Relaxed structures: Cu3Au(111) on LiGaO2(010) (β-NaFeO2 structure)

The metal film is strained to fit the substrate, and the learned potential PET-MAD placed it. DFT then relaxed the substrate's upper half and the film's two nearest planes, with the rest of the film rigid.

The interface (24 Au, 72 Cu, 40 Ga, 40 Li and 80 O atoms), relaxed in r2SCAN+rVV10:
256
Lattice="4.9863 0 0 0 26.8651 0 0 0 31.0689" pbc="T T F"
O 0.648 4.988 5.5
O 0.648 10.361 5.5
O 0.648 15.734 5.5
O 0.648 21.107 5.5
O 0.648 26.48 5.5
Li 2.472 4.929 5.558
Li 2.472 10.302 5.558
Li 2.472 15.675 5.558
Li 2.472 21.048 5.558
Li 2.472 26.421 5.558
O 3.184 3.11 5.654
O 3.184 8.482 5.654
O 3.184 13.855 5.654
O 3.184 19.229 5.654
O 3.184 24.602 5.654
Ga 4.931 3.453 5.855
Ga 4.931 8.826 5.855
Ga 4.931 14.199 5.855
Ga 4.931 19.573 5.855
Ga 4.931 24.945 5.855
Li 0.06 0.525 7.061
Ga 2.525 2.236 7.131
O 0.677 2.325 7.083
Li 0.06 5.898 7.061
Ga 2.525 7.609 7.131
O 0.677 7.698 7.083
Li 0.06 11.271 7.061
Ga 2.525 12.982 7.131
O 0.677 13.071 7.083
Li 0.06 16.644 7.061
O 0.677 18.444 7.083
Ga 2.525 18.355 7.131
Li 0.06 22.017 7.061
Ga 2.525 23.728 7.131
O 0.677 23.817 7.083
O 3.082 0.49 7.204
O 3.082 5.863 7.204
O 3.082 11.236 7.204
O 3.082 16.609 7.204
O 3.082 21.982 7.204
O 3.079 3.174 8.642
O 3.079 8.547 8.642
O 3.079 13.92 8.642
O 3.079 19.293 8.642
O 3.079 24.666 8.642
Ga 2.52 4.931 8.702
Ga 2.52 10.304 8.702
Ga 2.52 15.677 8.702
Ga 2.52 21.05 8.702
Ga 2.52 26.423 8.702
Li 0.051 3.132 8.771
O 0.669 5.002 8.779
Li 0.051 8.505 8.771
O 0.669 10.375 8.779
Li 0.051 13.878 8.771
O 0.669 15.748 8.779
Li 0.051 19.251 8.771
O 0.669 21.121 8.779
Li 0.051 24.624 8.771
O 0.669 26.494 8.779
O 3.165 0.38 10.229
O 3.165 5.753 10.229
O 3.165 11.126 10.229
O 3.165 16.499 10.229
O 3.165 21.872 10.229
Ga 0.029 0.447 10.305
Li 2.543 2.248 10.294
Ga 0.029 5.82 10.305
Li 2.543 7.621 10.294
Ga 0.029 11.193 10.305
Li 2.543 12.994 10.294
Ga 0.029 16.567 10.305
Li 2.543 18.367 10.294
Ga 0.029 21.939 10.305
Li 2.543 23.74 10.294
O 0.58 2.203 10.372
O 0.58 7.576 10.372
O 0.58 12.949 10.372
O 0.58 18.323 10.372
O 0.58 23.696 10.372
O 0.557 4.892 11.82
O 0.578 10.256 11.813
O 0.586 15.642 11.819
O 0.567 21.005 11.809
O 0.574 26.392 11.816
Ga 0.022 3.129 11.89
Li 2.527 4.929 11.891
Ga 0.025 8.496 11.89
Li 2.55 10.292 11.887
O 3.193 13.806 11.94
Ga 0.059 13.877 11.893
Li 2.558 15.677 11.888
Ga 0.018 19.249 11.872
O 3.155 19.178 11.943
Li 2.529 21.045 11.866
Ga 0.021 24.638 11.869
O 3.157 24.57 11.921
Li 2.538 26.441 11.877
O 3.156 3.068 11.955
O 3.159 8.419 11.963
O 0.656 2.324 13.429
O 0.649 7.667 13.417
O 0.722 13.059 13.414
O 0.659 18.416 13.384
Li 0.007 21.948 13.443
Ga 2.505 23.737 13.427
O 0.657 23.803 13.385
Li 0.05 0.447 13.497
O 3.064 0.502 13.516
Ga 2.509 2.258 13.481
Li 4.979 5.779 13.52
Ga 2.501 7.585 13.474
Li 0.106 11.172 13.51
O 3.114 11.211 13.544
Ga 2.572 12.969 13.456
Li 0.068 16.544 13.523
Ga 2.506 18.351 13.456
O 3.033 21.975 13.503
O 2.998 5.817 13.569
O 3.077 16.603 13.56
O 3.191 13.92 14.922
O 3.05 19.318 14.942
O 3.098 24.679 14.903
O 3.032 3.18 15.002
O 3.069 8.506 14.979
Li 0.009 19.266 15.019
Ga 2.446 21.055 14.995
Ga 2.547 26.429 15.022
Ga 2.424 4.918 15.093
Li 0.027 8.468 15.127
Ga 2.604 10.275 15.057
Ga 2.571 15.643 15.057
O 0.6 21.127 15.102
Li 0.049 24.617 15.082
Li 0.018 3.07 15.221
O 0.575 4.963 15.245
O 0.761 10.316 15.201
Li 0.167 13.851 15.177
O 0.702 26.445 15.174
O 0.733 15.725 15.255
Li 2.751 12.915 16.414
Li 2.467 23.792 16.408
O 3.238 0.408 16.496
Li 2.525 2.179 16.527
Li 2.345 7.596 16.516
O 3.353 11.134 16.519
Li 2.558 18.309 16.473
O 3.081 21.977 16.471
O 3.031 5.843 16.555
O 3.24 16.449 16.58
O 0.624 18.373 16.57
Ga 4.965 21.963 16.643
Ga 0.091 0.338 16.749
O 0.903 12.877 16.728
O 0.602 23.697 16.678
O 0.67 2.083 16.839
Ga 4.873 5.783 16.761
O 0.435 7.56 16.804
Ga 0.238 11.148 16.773
Ga 0.142 16.589 16.802
Cu 0.502 19.672 17.977
Cu 4.655 8.601 18.29
Cu 2.128 21.852 18.331
Cu 2.893 15.41 18.415
Cu 3.201 10.814 18.608
Cu 1.537 13.171 18.577
Cu 0.798 24.113 18.592
Cu 0.764 1.842 18.831
Au 4.533 4.106 18.832
Au 2.001 26.376 18.82
Cu 2.038 4.039 19.034
Cu 3.287 6.331 19.024
Cu 0.379 15.39 19.009
Cu 3.23 1.852 19.146
Cu 0.779 6.361 19.078
Au 2.136 8.592 19.092
Cu 0.727 10.806 19.101
Au 4.057 13.174 19.069
Cu 4.209 17.526 19.084
Au 1.711 17.598 19.113
Cu 3.04 19.751 19.129
Cu 3.364 24.129 19.092
Cu 4.503 26.335 19.058
Au 4.661 21.762 19.151
Au 1.926 14.409 20.907
Au 1.906 23.337 21.016
Cu 1.976 0.966 21.147
Cu 0.748 3.198 21.124
Au 4.356 9.921 21.061
Cu 0.713 25.569 21.137
Au 4.486 0.974 21.209
Cu 3.258 3.248 21.198
Au 1.965 5.465 21.223
Cu 4.463 5.464 21.183
Cu 0.694 7.728 21.204
Cu 3.194 7.687 21.249
Cu 3.094 12.139 21.187
Cu 0.609 12.21 21.183
Cu 3.166 16.641 21.191
Au 4.473 18.919 21.191
Cu 3.203 21.158 21.23
Cu 4.42 23.357 21.235
Cu 3.181 25.608 21.171
Cu 1.868 9.964 21.262
Cu 4.417 14.416 21.292
Cu 0.681 16.643 21.278
Cu 1.972 18.894 21.281
Cu 0.728 21.122 21.326
Cu 0.697 0.206 23.401
Cu 3.19 0.206 23.401
Au 1.944 2.445 23.401
Cu 4.437 2.445 23.401
Cu 0.697 4.684 23.401
Cu 3.19 4.684 23.401
Cu 1.944 6.922 23.401
Au 4.437 6.922 23.401
Cu 0.697 9.161 23.401
Cu 3.19 9.161 23.401
Au 1.944 11.4 23.401
Cu 4.437 11.4 23.401
Cu 0.697 13.639 23.401
Cu 3.19 13.639 23.401
Cu 1.944 15.877 23.401
Au 4.437 15.877 23.401
Cu 0.697 18.116 23.401
Cu 3.19 18.116 23.401
Au 1.944 20.355 23.401
Cu 4.437 20.355 23.401
Cu 0.697 22.594 23.401
Cu 3.19 22.594 23.401
Cu 1.944 24.832 23.401
Au 4.437 24.832 23.401
Cu 0.697 1.699 25.546
Cu 3.19 1.699 25.546
Cu 1.944 3.937 25.546
Au 4.437 3.937 25.546
Cu 0.697 6.176 25.546
Cu 3.19 6.176 25.546
Au 1.944 8.415 25.546
Cu 4.437 8.415 25.546
Cu 0.697 10.654 25.546
Cu 3.19 10.654 25.546
Cu 1.944 12.892 25.546
Au 4.437 12.892 25.546
Cu 0.697 15.131 25.546
Cu 3.19 15.131 25.546
Au 1.944 17.37 25.546
Cu 4.437 17.37 25.546
Cu 0.697 19.609 25.546
Cu 3.19 19.609 25.546
Cu 1.944 21.847 25.546
Au 4.437 21.847 25.546
Cu 0.697 24.086 25.546
Cu 3.19 24.086 25.546
Au 1.944 26.325 25.546
Cu 4.437 26.325 25.546

The substrate's slab alone (40 Ga, 40 Li and 80 O atoms), relaxed in r2SCAN+rVV10:
160
Lattice="4.9863 0 0 0 26.8651 0 0 0 31.0689" pbc="T T F"
O 0.648 4.988 5.5
O 0.648 10.361 5.5
O 0.648 15.734 5.5
O 0.648 21.107 5.5
O 0.648 26.48 5.5
Li 2.472 4.929 5.558
Li 2.472 10.302 5.558
Li 2.472 15.675 5.558
Li 2.472 21.048 5.558
Li 2.472 26.421 5.558
O 3.184 3.11 5.654
O 3.184 8.482 5.654
O 3.184 13.855 5.654
O 3.184 19.229 5.654
O 3.184 24.602 5.654
Ga 4.931 3.453 5.855
Ga 4.931 8.826 5.855
Ga 4.931 14.199 5.855
Ga 4.931 19.573 5.855
Ga 4.931 24.945 5.855
Li 0.06 0.525 7.061
Ga 2.525 2.236 7.131
O 0.677 2.325 7.083
Li 0.06 5.898 7.061
Ga 2.525 7.609 7.131
O 0.677 7.698 7.083
Li 0.06 11.271 7.061
Ga 2.525 12.982 7.131
O 0.677 13.071 7.083
Li 0.06 16.644 7.061
O 0.677 18.444 7.083
Ga 2.525 18.355 7.131
Li 0.06 22.017 7.061
Ga 2.525 23.728 7.131
O 0.677 23.817 7.083
O 3.082 0.49 7.204
O 3.082 5.863 7.204
O 3.082 11.236 7.204
O 3.082 16.609 7.204
O 3.082 21.982 7.204
O 3.079 3.174 8.642
O 3.079 8.547 8.642
O 3.079 13.92 8.642
O 3.079 19.293 8.642
O 3.079 24.666 8.642
Ga 2.52 4.931 8.702
Ga 2.52 10.304 8.702
Ga 2.52 15.677 8.702
Ga 2.52 21.05 8.702
Ga 2.52 26.423 8.702
Li 0.051 3.132 8.771
O 0.669 5.002 8.779
Li 0.051 8.505 8.771
O 0.669 10.375 8.779
Li 0.051 13.878 8.771
O 0.669 15.748 8.779
Li 0.051 19.251 8.771
O 0.669 21.121 8.779
Li 0.051 24.624 8.771
O 0.669 26.494 8.779
O 3.165 0.38 10.229
O 3.165 5.753 10.229
O 3.165 11.126 10.229
O 3.165 16.499 10.229
O 3.165 21.872 10.229
Ga 0.029 0.447 10.305
Li 2.543 2.248 10.294
Ga 0.029 5.82 10.305
Li 2.543 7.621 10.294
Ga 0.029 11.193 10.305
Li 2.543 12.994 10.294
Ga 0.029 16.567 10.305
Li 2.543 18.367 10.294
Ga 0.029 21.939 10.305
Li 2.543 23.74 10.294
O 0.58 2.203 10.372
O 0.58 7.576 10.372
O 0.58 12.949 10.372
O 0.58 18.323 10.372
O 0.58 23.696 10.372
O 0.58 4.89 11.808
O 0.58 10.263 11.808
O 0.58 15.636 11.808
O 0.58 21.009 11.808
O 0.58 26.382 11.808
Ga 0.029 3.134 11.875
Li 2.543 4.934 11.886
Ga 0.029 8.507 11.875
Li 2.543 10.307 11.886
Ga 0.029 13.88 11.875
Li 2.543 15.68 11.886
Ga 0.029 19.253 11.875
Li 2.543 21.053 11.886
Ga 0.029 24.626 11.875
Li 2.543 26.426 11.886
O 3.165 3.066 11.95
O 3.165 8.439 11.95
O 3.165 13.812 11.95
O 3.165 19.186 11.95
O 3.165 24.558 11.95
Li 0.052 0.445 13.408
O 0.668 2.315 13.4
Li 0.052 5.818 13.408
O 0.668 7.688 13.4
Li 0.052 11.191 13.408
O 0.668 13.061 13.4
Li 0.052 16.564 13.408
O 0.668 18.434 13.4
Li 0.052 21.938 13.408
O 0.668 23.807 13.4
O 3.078 0.487 13.537
Ga 2.52 2.244 13.478
O 3.078 5.86 13.537
Ga 2.52 7.617 13.478
O 3.078 11.233 13.537
Ga 2.52 12.99 13.478
O 3.078 16.606 13.537
Ga 2.52 18.363 13.478
O 3.078 21.979 13.537
Ga 2.52 23.736 13.478
O 3.081 3.176 14.975
Ga 2.526 4.923 15.047
O 3.081 8.549 14.975
Ga 2.526 10.296 15.047
O 3.081 13.922 14.975
Ga 2.526 15.669 15.047
O 3.081 19.295 14.975
Ga 2.526 21.043 15.047
O 3.081 24.668 14.975
Ga 2.526 26.416 15.047
Li 0.06 3.211 15.119
O 0.677 5.012 15.095
Li 0.06 8.584 15.119
O 0.677 10.385 15.095
Li 0.06 13.957 15.119
O 0.677 15.758 15.095
Li 0.06 19.33 15.119
O 0.677 21.131 15.095
Li 0.06 24.703 15.119
O 0.677 26.504 15.095
Ga 4.931 0.766 16.323
Ga 4.931 6.139 16.323
Ga 4.931 11.512 16.323
Ga 4.931 16.885 16.323
Ga 4.931 22.258 16.323
O 3.183 0.422 16.523
O 3.183 5.795 16.523
O 3.183 11.168 16.523
O 3.183 16.541 16.523
O 3.183 21.914 16.523
Li 2.471 2.242 16.62
Li 2.471 7.615 16.62
Li 2.471 12.988 16.62
Li 2.471 18.361 16.62
Li 2.471 23.734 16.62
O 0.647 2.301 16.679
O 0.647 7.674 16.679
O 0.647 13.047 16.679
O 0.647 18.42 16.679
O 0.647 23.793 16.679

The strained film alone (24 Au and 72 Cu atoms), relaxed in r2SCAN+rVV10:
96
Lattice="4.9863 0 0 0 26.8651 0 0 0 31.0689" pbc="T T F"
Au 4.272 3.955 18.776
Au 1.779 8.433 18.776
Au 4.272 12.91 18.776
Au 1.779 17.388 18.776
Au 4.272 21.865 18.776
Au 1.779 26.343 18.776
Cu 0.55 1.727 18.881
Cu 3.01 1.727 18.881
Cu 1.779 3.921 18.887
Cu 0.516 6.204 18.881
Cu 3.043 6.205 18.881
Cu 4.272 8.398 18.887
Cu 0.55 10.682 18.881
Cu 3.01 10.682 18.881
Cu 1.779 12.876 18.887
Cu 0.516 15.159 18.881
Cu 3.043 15.16 18.881
Cu 4.272 17.353 18.887
Cu 0.55 19.637 18.881
Cu 3.01 19.637 18.881
Cu 1.779 21.831 18.887
Cu 0.516 24.114 18.881
Cu 3.043 24.115 18.881
Cu 4.272 26.308 18.887
Cu 1.78 0.929 21.038
Cu 0.531 3.175 21.046
Cu 3.03 3.175 21.045
Cu 4.273 5.406 21.038
Cu 0.536 7.652 21.045
Cu 3.024 7.652 21.046
Cu 1.78 9.884 21.038
Cu 0.531 12.13 21.046
Cu 3.03 12.13 21.045
Cu 4.273 14.361 21.038
Cu 0.536 16.607 21.045
Cu 3.024 16.607 21.046
Cu 1.78 18.839 21.038
Cu 0.531 21.085 21.046
Cu 3.03 21.085 21.045
Cu 4.273 23.316 21.038
Cu 0.536 25.562 21.045
Cu 3.024 25.562 21.046
Au 4.273 0.935 21.072
Au 1.78 5.412 21.072
Au 4.273 9.89 21.072
Au 1.78 14.367 21.072
Au 4.273 18.845 21.072
Au 1.78 23.322 21.072
Cu 0.535 0.156 23.254
Cu 3.029 0.156 23.254
Au 1.782 2.395 23.254
Cu 4.275 2.395 23.254
Cu 0.536 4.634 23.254
Cu 3.029 4.634 23.254
Cu 1.782 6.872 23.254
Au 4.275 6.872 23.254
Cu 0.535 9.111 23.254
Cu 3.029 9.111 23.254
Au 1.782 11.35 23.254
Cu 4.275 11.35 23.254
Cu 0.536 13.589 23.254
Cu 3.029 13.589 23.254
Cu 1.782 15.827 23.254
Au 4.275 15.827 23.254
Cu 0.535 18.066 23.254
Cu 3.029 18.066 23.254
Au 1.782 20.305 23.254
Cu 4.275 20.305 23.254
Cu 0.536 22.544 23.254
Cu 3.029 22.544 23.254
Cu 1.782 24.782 23.254
Au 4.275 24.782 23.254
Cu 0.536 1.649 25.399
Cu 3.029 1.649 25.399
Cu 1.782 3.887 25.399
Au 4.275 3.887 25.399
Cu 0.535 6.126 25.399
Cu 3.029 6.126 25.399
Au 1.782 8.365 25.399
Cu 4.275 8.365 25.399
Cu 0.536 10.604 25.399
Cu 3.029 10.604 25.399
Cu 1.782 12.842 25.399
Au 4.275 12.842 25.399
Cu 0.535 15.081 25.399
Cu 3.029 15.081 25.399
Au 1.782 17.32 25.399
Cu 4.275 17.32 25.399
Cu 0.536 19.559 25.399
Cu 3.029 19.559 25.399
Cu 1.782 21.797 25.399
Au 4.275 21.797 25.399
Cu 0.535 24.036 25.399
Cu 3.029 24.036 25.399
Au 1.782 26.275 25.399
Cu 4.275 26.275 25.399
